Relaxed crystal structures

SrNiPt3B (P6/mmm), relaxed in r2SCAN:
{"group": "P6/mmm", "cell": {"a": 5.537, "c": 7.189}, "sites": [["Sr", "1a", 0, 0, 0], ["Sr", "1b", 0, 0, 0.5], ["Ni", "2c", "1/3", "2/3", 0], ["B", "2d", "1/3", "2/3", 0.5], ["Pt", "6i", 0.5, 0, 0.2897]]}

Sr2Ni3Pt6B6 (P6/mmm), relaxed in r2SCAN:
{"group": "P6/mmm", "cell": {"a": 5.949, "c": 7.861}, "sites": [["Sr", "2e", 0, 0, 0.2208], ["Ni", "3f", 0.5, 0, 0], ["B", "4h", "1/3", "2/3", 0.1353], ["B", "2d", "1/3", "2/3", 0.5], ["Pt", "6i", 0.5, 0, 0.3266]]}

SrNi5Sb3 (Cmcm), relaxed in r2SCAN:
{"group": "Cmcm", "cell": {"a": 4.013, "b": 12.809, "c": 12.438}, "sites": [["Sr", "4c", 0, 0.8214, 0.25], ["Sb", "8f", 0, 0.3734, 0.04], ["Sb", "4c", 0, 0.0986, 0.25], ["Ni", "4a", 0, 0, 0], ["Ni", "8f", 0, 0.541, 0.1441], ["Ni", "8f", 0, 0.1832, 0.07]]}

SrNiPd4Sb3 (Cmcm), relaxed in r2SCAN:
{"group": "Cmcm", "cell": {"a": 4.029, "b": 13.511, "c": 13.574}, "sites": [["Sr", "4c", 0, 0.8468, 0.25], ["Sb", "8f", 0, 0.3824, 0.0407], ["Sb", "4c", 0, 0.1208, 0.25], ["Ni", "4a", 0, 0, 0], ["Pd", "8f", 0, 0.5448, 0.1462], ["Pd", "8f", 0, 0.1928, 0.0696]]}

SrPd5Sb3 (Cmcm), no spin, relaxed in r2SCAN:
{"group": "Cmcm", "cell": {"a": 4.172, "b": 13.821, "c": 13.271}, "sites": [["Sr", "4c", 0, 0.8365, 0.25], ["Sb", "8f", 0, 0.378, 0.0419], ["Sb", "4c", 0, 0.112, 0.25], ["Pd", "4a", 0, 0, 0], ["Pd", "8f", 0, 0.5441, 0.1452], ["Pd", "8f", 0, 0.1938, 0.0695]]}

SrNiPt4Sb3 (Cmcm), relaxed in r2SCAN:
{"group": "Cmcm", "cell": {"a": 4.069, "b": 13.281, "c": 13.864}, "sites": [["Sr", "4c", 0, 0.8294, 0.25], ["Sb", "8f", 0, 0.3709, 0.0307], ["Sb", "4c", 0, 0.0962, 0.25], ["Ni", "4a", 0, 0, 0], ["Pt", "8f", 0, 0.5222, 0.147], ["Pt", "8f", 0, 0.1839, 0.0841]]}

SrNiPd4Sb3 (Cmc21), no spin, relaxed in r2SCAN:
{"group": "Cmc2_1", "cell": {"a": 4.154, "b": 13.498, "c": 13.191}, "sites": [["Sr", "4a", 0, 0.8382, 0.25], ["Sb", "4a", 0, 0.3518, 0.0369], ["Sb", "4a", 0, 0.3919, 0.4596], ["Sb", "4a", 0, 0.1125, 0.2347], ["Pd", "4a", 0, 0.9809, 0.0055], ["Pd", "4a", 0, 0.5227, 0.1461], ["Pd", "4a", 0, 0.5593, 0.3535], ["Ni", "4a", 0, 0.1714, 0.0538], ["Pd", "4a", 0, 0.2075, 0.4116]]}

SrNiPd4As3 (Cmcm), relaxed in r2SCAN:
{"group": "Cmcm", "cell": {"a": 3.78, "b": 12.814, "c": 13.146}, "sites": [["Sr", "4c", 0, 0.8485, 0.25], ["As", "8f", 0, 0.3875, 0.0402], ["As", "4c", 0, 0.1262, 0.25], ["Ni", "4a", 0, 0, 0], ["Pd", "8f", 0, 0.549, 0.1464], ["Pd", "8f", 0, 0.2023, 0.0729]]}

SrNiPd4Sb3 (Amm2), no spin, relaxed in r2SCAN:
{"group": "Amm2", "cell": {"a": 12.643, "b": 4.205, "c": 13.88}, "sites": [["Sr", "2a", 0, 0, 0.833], ["Sr", "2b", 0.5, 0, 0.1953], ["Sb", "2a", 0, 0, 0.1185], ["Sb", "2b", 0.5, 0, 0.9184], ["Sb", "4c", 0.1945, 0, 0.4116], ["Sb", "4c", 0.2856, 0, 0.6517], ["Pd", "4c", 0.2337, 0, 0.0313], ["Ni", "4c", 0.1015, 0, 0.5738], ["Pd", "4c", 0.3899, 0, 0.4843], ["Pd", "4c", 0.1771, 0, 0.2261], ["Pd", "4c", 0.3101, 0, 0.8373]]}

SrNiPd4Ge3 (Cmcm), relaxed in r2SCAN:
{"group": "Cmcm", "cell": {"a": 3.827, "b": 12.748, "c": 12.986}, "sites": [["Sr", "4c", 0, 0.8456, 0.25], ["Ge", "8f", 0, 0.3856, 0.0386], ["Ge", "4c", 0, 0.1161, 0.25], ["Ni", "4a", 0, 0, 0], ["Pd", "8f", 0, 0.549, 0.1439], ["Pd", "8f", 0, 0.1979, 0.0683]]}
